Relaxed crystal structures

Mn4Rh2As3 (Amm2), relaxed in r2SCAN:
{"group": "Amm2", "cell": {"a": 3.715, "b": 11.24, "c": 6.552}, "sites": [["Mn", "2a", 0, 0, 0], ["Mn", "2b", 0.5, 0, 0.3438], ["Mn", "4d", 0, 0.2092, 0.401], ["Rh", "4e", 0.5, 0.1282, 0.7376], ["As", "2a", 0, 0, 0.5965], ["As", "4e", 0.5, 0.1674, 0.1081]]}

MnPt6Sb (P4/mmm), relaxed in r2SCAN:
{"group": "P4/mmm", "cell": {"a": 3.97, "c": 8.013}, "sites": [["Mn", "1a", 0, 0, 0], ["Pt", "1c", 0.5, 0.5, 0], ["Pt", "1d", 0.5, 0.5, 0.5], ["Pt", "4i", 0, 0.5, 0.2407], ["Sb", "1b", 0, 0, 0.5]]}

MnPt6Sb (Fm-3m), relaxed in r2SCAN:
{"group": "Fm-3m", "cell": {"a": 7.965}, "sites": [["Mn", "4a", 0, 0, 0], ["Sb", "4b", 0.5, 0.5, 0.5], ["Pt", "24d", 0, 0.25, 0.25]]}
